Relaxed structures: amorphous Si62Al38 oxynitride with 22% N

A learned potential made each cell by melting and quenching, and DFT then relaxed it at 0 K.

A cell of the glass, with its volume free (Al14N14O48Si24), relaxed in r2SCAN+rVV10:
100
Lattice="10.5911 0 0 0 10.5911 0 0 0 10.5911" pbc="T T T"
O 8.118 2.206 0.375
Si 4.89 8.346 0.419
N 3.055 8.464 0.406
O 0.183 2.423 0.462
Al 6.345 2.606 0.487
N 2.483 0.838 0.718
O 7.053 5.676 0.662
O 9.544 4.895 1.211
Si 2.402 9.807 1.239
O 9.327 10.535 1.336
N 5.188 1.612 1.616
Si 10.518 3.648 1.587
O 5.874 8.148 1.758
Si 3.608 1.246 1.949
Al 8.733 1.553 1.997
O 1.287 4.428 2.079
Al 6.293 5.076 2.123
O 6.703 3.356 2.317
O 8.746 7.987 2.308
O 1.116 9.365 2.301
Al 9.043 6.066 2.405
O 4.669 5.312 2.532
Al 9.905 9.38 2.574
O 3.415 10.181 2.62
O 9.8 2.717 2.708
Si 7.109 7.844 2.804
N 7.458 0.92 3.125
Si 6.09 1.901 3.057
O 3.025 2.209 3.073
N 7.338 6.146 3.184
Si 1.119 5.18 3.497
N 10.17 5.814 3.821
Al 2.13 9.872 3.844
Al 4.052 5.73 4.045
N 2.308 6.24 4.018
N 6.945 8.843 4.195
N 9.528 10.113 4.241
O 1.23 3.753 4.429
Si 7.818 10.402 4.371
O 1.363 0.665 4.496
O 5.324 1.77 4.505
Al 2.773 2.811 4.628
Al 7.015 5.727 4.934
O 5.411 6.724 4.932
O 2.117 8.701 5.042
O 3.884 4.188 5.068
Si 10.551 0.41 5.299
Si 1.937 7.169 5.408
Si 5.947 8.229 5.444
Si 9.887 5.947 5.512
O 6.384 4.305 5.625
O 10.062 1.942 5.665
O 4.661 9.154 5.689
O 7.361 0.397 5.803
Si 0.434 3.215 5.793
N 8.335 6.368 5.98
Al 5.867 1.192 6.147
O 0.466 6.938 6.068
O 10.127 4.462 6.191
O 1.955 2.647 6.312
Si 4.969 4.034 6.33
O 3.053 6.698 6.506
O 3.255 0.401 6.613
O 0.204 10.325 6.764
O 6.601 8.027 6.926
N 4.996 2.51 7.08
Si 4.182 9.795 7.101
Si 7.826 7.059 7.432
Al 2.883 1.791 7.569
O 5.542 10.555 7.643
O 1.588 4.865 7.708
N 4.417 4.774 7.79
Si 2.991 5.707 7.808
O 9.067 7.884 8.064
O 3.592 8.906 8.264
Si 0.493 10.468 8.353
O 1.565 1.127 8.626
O 7.184 6.047 8.564
Si 4.899 3.185 8.724
O 9.985 3.604 8.797
N 1.003 8.835 8.893
Si 0.617 4.674 9.04
O 3.446 2.507 9.135
O 2.74 6.641 9.107
Si 10.25 7.737 9.169
N 9.802 0.456 9.289
Si 2.564 8.224 9.326
Al 6.048 0.122 9.354
O 0.035 6.188 9.385
O 5.911 1.903 9.468
Al 9.51 2.236 9.782
O 5.666 4.165 9.95
Si 6.262 5.8 9.874
O 7.49 10.015 9.947
O 5.232 7.057 10.048
O 1.66 4.021 10.073
Al 1.887 2.226 10.178
O 5.062 9.799 10.401
Si 9.006 10.005 10.352
O 9.593 8.47 10.483

A cell of the glass, with its volume free (Al15N13O49Si23), relaxed in r2SCAN+rVV10:
100
Lattice="10.6893 0 0 0 10.6893 0 0 0 10.6893" pbc="T T T"
O 7.936 8.735 0.412
Si 6.415 9.155 0.427
N 5.366 2.462 0.525
Si 9.408 9.358 0.661
Si 5.657 4.2 0.772
O 0.206 5.547 0.777
O 6.083 10.642 0.85
N 10.415 2.128 1.188
Si 1.382 1.728 1.309
O 5.486 8.194 1.3
O 4.701 5.328 1.432
O 10.194 8.129 1.419
Si 6.282 1.411 1.533
O 7.886 1.597 1.528
O 2.392 2.904 1.682
O 6.915 4.1 1.755
Al 9.944 6.42 1.888
O 9.502 10.281 2.034
O 8.289 6.175 2.062
O 1.566 0.454 2.186
Si 9.323 1.307 2.216
Si 4.829 8.666 2.715
O 3.734 9.786 2.717
Si 7.446 5.118 2.933
O 5.846 1.361 3.089
Si 4.636 5.656 3.056
O 3.959 7.259 3.139
Al 10.306 8.768 3.204
Al 2.756 3.118 3.391
O 1.314 8.906 3.367
O 10.327 6.873 3.623
O 3.75 4.492 3.655
O 6.056 9.033 3.719
Al 2.304 10.498 3.654
O 9.398 1.318 3.82
N 6.15 5.852 3.759
O 8.305 4.198 3.93
O 3.458 1.563 4.051
Al 2.545 7.921 4.123
O 1.426 3.263 4.438
Si 5.027 1.468 4.473
O 9.3 9.094 4.671
N 1.942 6.443 4.912
O 1.161 0.404 5.013
Al 9.12 0.157 5.093
Si 0.3 6.344 5.052
O 2.982 9.265 5.126
Si 6.296 9.631 5.23
O 4.99 0.056 5.44
O 7.419 0.071 5.408
O 5.618 2.596 5.421
Al 8.765 4.593 5.528
Al 6.177 6.415 5.536
N 10.505 4.906 5.724
O 8.058 6.228 5.787
O 4.435 6.364 5.821
Si 1.119 3.831 5.893
Al 8.63 7.946 6.032
Si 2.929 6.033 6.246
N 6.598 8.243 6.176
O 10.471 7.422 6.305
Al 3.485 10.199 6.446
Si 0.927 0.961 6.481
O 8.327 3.067 6.597
Al 6.468 3.022 6.839
N 2.46 4.456 6.814
N 9.865 0.493 6.877
N 0.458 2.582 6.864
O 6.221 4.768 7.124
Si 9.558 2.183 7.342
N 2.331 0.635 7.462
N 2.358 7.137 7.5
O 4.429 9.378 7.619
Si 0.722 7.52 7.735
O 8.543 8.79 7.724
Al 6.877 8.24 8.048
O 0.606 9.054 8.127
O 5.965 2.1 8.261
Al 9.798 9.881 8.286
O 4.7 6.502 8.479
Al 2.389 4.102 8.604
Si 6.017 5.557 8.56
O 7.161 6.663 8.741
O 9.288 2.202 8.927
O 0.104 6.551 8.937
Si 2.695 1.147 9.045
Si 3.209 6.863 8.97
O 3.498 2.672 9.075
Si 4.28 9.412 9.186
O 0.702 3.918 9.448
Si 5.224 2.755 9.523
O 5.924 9.075 9.509
O 3.804 0.175 9.735
N 5.723 4.389 9.747
N 2.514 5.56 9.76
O 3.357 8.263 9.829
Si 0.832 5.518 10.009
O 9.792 10.148 10.028
Al 10.505 2.492 10.103
O 1.475 1.457 10.15

A cell of the glass, with its volume free (Al14N14O48Si24), relaxed in r2SCAN+rVV10:
100
Lattice="10.6494 0 0 0 10.6494 0 0 0 10.6494" pbc="T T T"
O 7.546 0.685 0.13
Si 3.545 0.585 0.364
O 4.959 1.609 0.533
Si 4.987 3.348 0.499
O 0.999 3.66 0.841
Si 10.266 2.782 1.038
Si 9.074 7.282 1.009
N 8.332 5.714 1.078
Si 6.455 0.877 1.265
O 0.095 1.208 1.291
O 3.341 5.927 1.544
O 10.638 7.102 1.458
O 2.651 8.398 1.515
Si 6.478 8.53 1.585
O 3.293 0.276 1.951
O 5.052 3.874 2.036
N 8.184 8.424 2.047
N 5.838 10.111 1.967
O 5.435 7.505 2.236
N 9.277 3.243 2.322
O 6.804 1.903 2.436
Al 1.11 8.065 2.352
Si 8.743 4.866 2.524
Si 0.069 0.467 2.72
Al 3.743 7.197 2.687
N 0.107 9.465 2.775
Si 4.458 10.36 2.968
O 9.038 0.444 3.142
Si 9.088 9.299 3.203
Al 8.286 2.051 3.292
Si 5.71 4.457 3.364
O 7.301 4.752 3.364
O 9.914 5.523 3.449
Al 0.989 5.478 3.451
O 1.931 6.951 3.457
O 0.864 1.386 3.756
O 3.935 8.992 3.776
O 4.777 5.686 3.95
O 1.929 4.179 4.028
O 4.726 0.75 4.137
O 5.59 3.391 4.612
O 8.829 8.965 4.705
O 8.082 2.349 5.12
O 6.111 8.55 5.17
Si 1.209 1.16 5.339
Si 4.562 8.732 5.362
O 1.528 10.203 5.431
Si 2.342 3.77 5.533
Si 4.487 5.881 5.587
O 3.795 7.316 5.573
Al 4.178 1.099 5.721
N 2.614 2.093 5.742
Si 6.662 2.987 5.715
Al 7.701 8.49 5.913
O 3.609 4.637 6.084
O 10.541 1.528 6.17
O 5.912 1.665 6.432
O 1.127 4.401 6.424
O 5.759 5.935 6.517
N 3.982 9.983 6.501
Al 9.163 2.359 6.689
O 7.261 4.059 6.739
N 8.302 6.942 6.701
Si 2.252 9.691 6.787
O 7.514 9.98 6.882
Si 7.228 5.725 7.16
O 2.19 8.165 7.208
Si 6.807 0.587 7.493
O 9.627 3.684 7.659
O 1.792 0.071 7.923
Si 0.397 4.342 7.856
O 8.078 1.561 7.974
O 5.289 8.123 8.148
O 10.536 8.33 8.135
O 0.142 5.901 8.342
Al 9.137 6.95 8.378
Al 1.377 7.208 8.354
Al 4.636 9.661 8.435
O 5.706 0.376 8.606
O 1.391 3.616 8.895
N 7.442 5.962 8.864
O 10.021 0.064 9.432
Al 6.116 7.299 9.369
Al 1.232 0.375 9.49
Si 10.193 9.047 9.552
Al 8.7 1.316 9.68
N 2.633 6.975 9.772
N 9.14 7.903 10.073
N 3.669 9.802 10.059
O 9.539 2.696 10.248
O 1.114 9.279 10.228
N 2.34 1.542 10.331
Si 2.082 3.223 10.31
O 5.267 6.013 10.307
N 3.586 4.023 10.41
O 6.429 3.551 10.49
Al 7.116 5.136 10.451
Si 2.654 8.513 10.542
Si 3.65 5.791 10.64
O 6.511 8.378 10.64

A cell of the glass, with its volume free (Al15N13O49Si23), relaxed in r2SCAN+rVV10:
100
Lattice="10.721 0 0 0 10.721 0 0 0 10.721" pbc="T T T"
Al 4.164 4.059 0.182
N 7.399 6.051 0.246
Si 7.439 9.634 0.222
N 3.036 8.501 0.321
O 4.06 2.374 0.615
Si 5.975 6.995 0.588
Si 7.127 4.405 0.676
O 0.21 5.22 0.749
Si 3.074 6.618 0.659
Si 9.619 2.409 0.779
O 2.432 0.31 0.943
O 8.303 3.379 0.86
O 2.733 4.861 0.867
N 0.366 9.193 1.092
O 9.404 0.908 1.222
Si 2.023 9.491 1.346
N 8.17 9.338 1.689
Al 1.32 4.416 1.9
O 6.199 4.371 1.997
Al 9.855 10.18 2.028
N 10.606 3.015 2.062
O 5.679 7.059 2.135
O 2.763 6.785 2.255
O 2.248 3.114 2.851
N 2.51 9.331 3.033
O 0.786 0.561 3.142
Si 0.976 2.19 3.082
Si 7.732 9.44 3.299
O 0.388 5.225 3.418
Al 9.9 3.898 3.549
Si 6.673 4.201 3.573
Si 2.968 7.756 3.563
O 6.742 10.714 3.592
O 8.284 4.297 3.713
O 9.268 9.973 3.844
O 6.25 2.675 3.888
Al 5.847 7.037 3.857
N 7.392 8.039 4.196
Si 1.767 10.349 4.17
O 4.363 7.791 4.29
O 5.97 5.364 4.418
Si 6.523 1.257 4.569
O 0.203 2.705 4.554
O 1.939 7.056 4.612
Si 0.586 6.252 4.681
O 10.026 7.245 4.714
N 2.366 0.893 5.199
O 0.907 9.435 5.159
Si 8.521 7.462 5.289
O 5.218 0.952 5.431
O 7.851 1.409 5.509
Al 10.015 9.816 5.457
Al 0.943 1.881 5.942
O 0.598 5.274 5.985
Si 3.798 0.609 6.066
O 8.118 6.155 6.1
O 10.253 0.691 6.295
O 8.84 8.809 6.415
O 3.927 9.757 6.475
O 5.707 7.57 6.598
Si 8.805 1.396 6.804
O 1.743 3.14 7.136
Al 6.798 6.351 7.155
O 9.36 2.817 7.251
Si 1.419 4.905 7.322
Si 4.885 8.755 7.305
O 3.742 1.553 7.38
O 2.759 5.754 7.485
O 8.142 0.369 7.888
O 5.76 5.194 7.98
Al 7.969 9.18 8.034
O 6.149 9.722 7.958
O 6.27 2.334 8.179
Si 2.923 2.593 8.284
O 7.673 7.315 8.446
Al 4.096 6.026 8.625
N 3.971 8.058 8.566
Si 5.607 3.684 8.701
Al 9.724 3.664 8.719
N 0.447 4.823 8.672
Al 6.454 0.68 8.783
N 3.912 3.818 8.931
O 8.451 4.851 8.935
O 0.759 8.944 8.884
Al 2.264 8.267 9.263
O 2.265 1.755 9.488
Si 8.346 6.317 9.586
O 8.675 9.262 9.748
O 4.36 0.145 9.81
O 9.896 6.931 9.89
O 10.084 2.553 9.978
Si 0.449 5.787 10.029
O 1.877 6.633 10.028
Al 4.546 9.127 10.125
Al 10.351 8.793 10.191
O 6.024 3.837 10.294
O 6.974 0.361 10.395
Si 3.324 1.156 10.633
N 4.563 6.131 10.568
N 6.152 8.548 10.653

A cell of the glass, with its volume free (Al14N14O48Si24), relaxed in r2SCAN+rVV10:
100
Lattice="10.7344 0 0 0 10.7344 0 0 0 10.7344" pbc="T T T"
Al 4.41 6.854 0.193
N 8.273 8.708 0.162
Si 3.037 8.922 0.333
Si 1.875 3.03 0.449
Si 6.476 4.825 0.518
O 4.942 5.274 0.67
O 0.866 1.805 1.043
O 8.626 2.231 0.979
O 9.925 10.463 1.022
N 4.414 8.391 1.268
N 1.849 9.755 1.255
Si 0.69 0.264 1.456
O 10.608 5.716 1.554
Si 8.885 9.082 1.624
O 2.48 3.744 1.704
O 7.263 4.329 1.817
Si 8.249 3.081 2.296
O 7.88 10.038 2.413
O 9.75 8.089 2.5
Si 0.031 6.816 2.729
Si 4.539 8.21 2.937
Si 1.842 9.13 2.879
O 5.403 0.329 2.974
N 1.532 7.505 3.093
O 9.45 3.626 3.196
O 0.749 10.647 3.171
O 7.412 2.1 3.309
Al 3.014 3.374 3.264
O 4.731 3.538 3.439
Si 6.643 10.062 3.419
O 4.191 6.798 3.58
O 5.993 8.604 3.567
N 2.854 1.532 3.656
N 3.361 9.424 3.68
Si 4.028 0.334 3.826
O 10.299 6.135 4.115
Si 1.415 1.004 4.437
O 2.305 4.676 4.359
Al 2.73 6.492 4.43
O 0.574 2.31 4.736
Si 7.488 1.494 4.807
Al 9.839 3.285 4.846
O 7.295 10.621 4.781
Si 5.395 3.462 4.857
O 6.482 4.55 5.129
O 6.016 2.002 5.4
O 4.343 0.129 5.462
O 1.694 10.593 5.523
Si 9.621 6.235 5.556
O 2.154 7.811 5.647
N 8.745 2.103 5.679
O 8.154 6.851 5.692
Al 3.066 9.489 5.751
O 9.264 4.665 5.943
O 4.15 3.18 6.004
Al 2.749 4.289 6.039
O 3.639 5.818 6.159
Al 7.418 5.372 6.275
Al 4.569 1.501 6.614
O 10.681 6.801 6.631
Si 1.314 7.524 7.007
O 10.399 0.593 7.161
Si 9.038 1.485 7.199
O 1.681 3.748 7.232
O 3.872 8.818 7.169
O 7.79 0.429 7.381
O 3.336 0.968 7.723
Al 4.356 6.078 7.738
O 1.007 8.962 7.657
N 6.312 5.364 7.807
O 5.752 2.007 8.065
O 2.108 6.588 8.127
Si 0.244 10.266 8.202
O 7.981 7.459 8.408
O 5.812 10.061 8.444
Si 6.676 0.657 8.499
O 8.993 2.452 8.494
Al 5.643 3.766 8.621
O 3.996 4.498 8.629
Si 4.547 9.059 8.607
Al 2.357 3.707 8.791
Si 6.717 6.656 8.937
O 9.708 9.676 9.049
N 5.076 7.391 9.06
Si 2.778 0.711 9.21
O 1.179 0.289 9.265
Al 9.215 7.918 9.543
Si 1.546 6.453 9.713
N 3.519 9.915 9.736
N 10.617 6.761 9.818
O 7.459 0.86 9.911
N 2.745 2.282 9.936
Al 8.382 2.862 10.097
O 6.618 3.577 10.106
N 1.313 4.595 10.176
Al 8.678 10.406 10.34
O 9.228 4.375 10.366
O 7.095 6.112 10.443
N 2.642 7.304 10.598
Si 10.45 5.287 10.709

A cell of the glass, with its volume free (Al14N14O48Si24), relaxed in r2SCAN+rVV10:
100
Lattice="10.8028 0 0 0 10.8028 0 0 0 10.8028" pbc="T T T"
N 2.175 3.911 0.067
O 4.827 4.496 0.096
Al 10.356 9.281 0.305
O 10.03 0.225 0.415
Al 2.747 10.581 0.491
Si 6.84 7.237 0.584
O 1.402 9.221 0.584
O 1.489 6.585 0.679
Si 5.131 1.148 0.819
Al 6.456 4.005 0.758
O 5.263 7.209 0.879
N 1.626 1.246 1.042
Al 9.193 3.18 0.982
Si 1.944 5.138 1.265
O 5.796 2.465 1.6
Al 4.782 5.741 1.636
Si 1.138 7.893 1.585
N 4.246 10.757 1.603
Si 0.151 0.921 1.744
N 10.25 8.061 1.656
O 8.77 4.616 1.825
N 7.672 7.316 2.058
O 3.217 5.459 2.155
N 10.17 2.304 2.33
O 0.761 4.643 2.267
N 6.28 4.893 2.472
Si 7.844 5.697 2.615
O 0.29 10.533 2.783
Si 9.095 7.87 2.902
O 1.963 7.998 2.957
Al 5.769 3.198 3.235
Si 0.306 3.425 3.183
Al 4.258 10.626 3.419
O 4.098 3.353 3.569
N 8.997 6.361 3.819
O 9.273 9.185 3.909
O 6.758 2.04 4.033
O 3.245 0.971 4.24
O 1.474 2.84 4.211
Si 10.54 10.221 4.282
O 5.812 10.534 4.279
O 10.233 3.967 4.519
Si 2.223 8.453 4.51
O 3.699 9.192 4.479
Si 3.165 2.528 4.571
O 10.423 0.854 5.026
Si 9.246 5.258 5.016
O 0.968 9.406 4.978
Si 6.515 0.968 5.246
O 7.826 4.503 5.254
O 2.203 7.235 5.527
Al 10.776 2.506 5.596
O 6.584 8.622 5.835
Al 5.056 9.566 5.81
N 7.908 0.239 6.056
N 3.601 3.026 6.157
O 6.497 2.545 6.342
O 5.236 0.578 6.371
O 9.108 2.575 6.542
O 9.813 5.568 6.475
Si 7.822 9.374 6.494
Si 7.7 3.562 6.571
O 9.381 8.867 6.599
N 1.074 2.791 7.038
Si 8.917 0.992 7.213
Al 4.937 2.163 7.193
Si 2.527 3.772 7.24
Al 1.798 7.008 7.18
O 4.188 9.096 7.278
O 2.556 0.432 7.406
O 2.201 5.339 7.412
Si 1.222 1.272 7.735
Al 10.707 9.109 7.749
N 10.535 0.347 7.774
O 7.502 4.396 7.895
O 0.175 7.19 7.915
O 1.728 8.826 7.857
Si 9.754 6.145 7.994
O 7.432 9.454 8.118
Si 3.051 9.818 8.121
O 8.398 7.003 8.383
O 3.443 3.408 8.615
O 5.774 2.274 8.748
N 8.411 1.261 8.808
Si 8.197 8.459 9.075
O 9.772 5.061 9.169
O 1.246 1.526 9.377
O 9.77 8.996 9.438
Al 8.077 4.717 9.495
Al 10.054 1.149 9.59
Si 7.039 1.799 9.622
O 3.234 10.134 9.673
Si 3.727 3.482 10.216
O 7.418 8.419 10.464
O 10.428 2.738 10.555
N 7.728 3.158 10.559
O 6.415 0.716 10.696
O 4.012 1.953 10.676
Si 1.278 2.472 10.744
O 7.169 5.741 10.668
